Relaxed crystal structures

Li3CeAs2 (P-3m1), relaxed in r2SCAN:
{"group": "P-3m1", "cell": {"a": 4.321, "c": 6.994}, "sites": [["Li", "1a", 0, 0, 0], ["Li", "2d", "1/3", "2/3", 0.1409], ["Ce", "1b", 0, 0, 0.5], ["As", "2d", "1/3", "2/3", 0.7583]]}

CePt2Al3 (P6/mmm), relaxed in r2SCAN:
{"group": "P6/mmm", "cell": {"a": 5.461, "c": 4.195}, "sites": [["Ce", "1a", 0, 0, 0], ["Pt", "2c", "1/3", "2/3", 0], ["Al", "3g", 0.5, 0, 0.5]]}

CePd3Si2 (Imma), relaxed in r2SCAN:
{"group": "Imma", "cell": {"a": 7.092, "b": 10.139, "c": 5.739}, "sites": [["Ce", "4e", 0, 0.25, 0.7237], ["Pd", "4c", 0.25, 0.25, 0.25], ["Pd", "8f", 0.2991, 0, 0], ["Si", "8h", 0, 0.0775, 0.18]]}

CeRh3Si2 (Imma), relaxed in r2SCAN:
{"group": "Imma", "cell": {"a": 7.129, "b": 9.729, "c": 5.596}, "sites": [["Ce", "4e", 0, 0.25, 0.7099], ["Rh", "4c", 0.25, 0.25, 0.25], ["Rh", "8f", 0.2849, 0, 0], ["Si", "8h", 0, 0.0782, 0.1959]]}

CeY2Pt3 (Cmcm), relaxed in r2SCAN:
{"group": "Cmcm", "cell": {"a": 11.464, "b": 10.694, "c": 4.45}, "sites": [["Ce", "4c", 0, 0.1401, 0.25], ["Y", "8g", 0.3331, 0.1359, 0.25], ["Pt", "4c", 0, 0.4132, 0.25], ["Pt", "8g", 0.3297, 0.409, 0.25]]}

CeY2As3 (P-3m1), relaxed in r2SCAN:
{"group": "P-3m1", "cell": {"a": 4.177, "c": 10.229}, "sites": [["Ce", "1a", 0, 0, 0], ["Y", "2d", "1/3", "2/3", 0.6617], ["As", "2d", "1/3", "2/3", 0.1741], ["As", "1b", 0, 0, 0.5]]}

La2CeAs3 (P-3m1), relaxed in r2SCAN:
{"group": "P-3m1", "cell": {"a": 4.356, "c": 10.673}, "sites": [["Ce", "1a", 0, 0, 0], ["La", "2d", "1/3", "2/3", 0.668], ["As", "2d", "1/3", "2/3", 0.1622], ["As", "1b", 0, 0, 0.5]]}

CeGd2As3 (P-3m1), relaxed in r2SCAN:
{"group": "P-3m1", "cell": {"a": 4.206, "c": 10.301}, "sites": [["Ce", "1a", 0, 0, 0], ["Gd", "2d", "1/3", "2/3", 0.6626], ["As", "2d", "1/3", "2/3", 0.1722], ["As", "1b", 0, 0, 0.5]]}

La2CeAs3 (I4/mmm), relaxed in r2SCAN:
{"group": "I4/mmm", "cell": {"a": 4.36, "c": 18.487}, "sites": [["Ce", "2a", 0, 0, 0], ["La", "4e", 0, 0, 0.3335], ["As", "4e", 0, 0, 0.1652], ["As", "2b", 0, 0, 0.5]]}

La2CeAs3 (P-3m1), relaxed in HSE06:
{"group": "P-3m1", "cell": {"a": 4.357, "c": 10.667}, "sites": [["Ce", "1a", 0, 0, 0], ["La", "2d", "1/3", "2/3", 0.6679], ["As", "2d", "1/3", "2/3", 0.1643], ["As", "1b", 0, 0, 0.5]]}
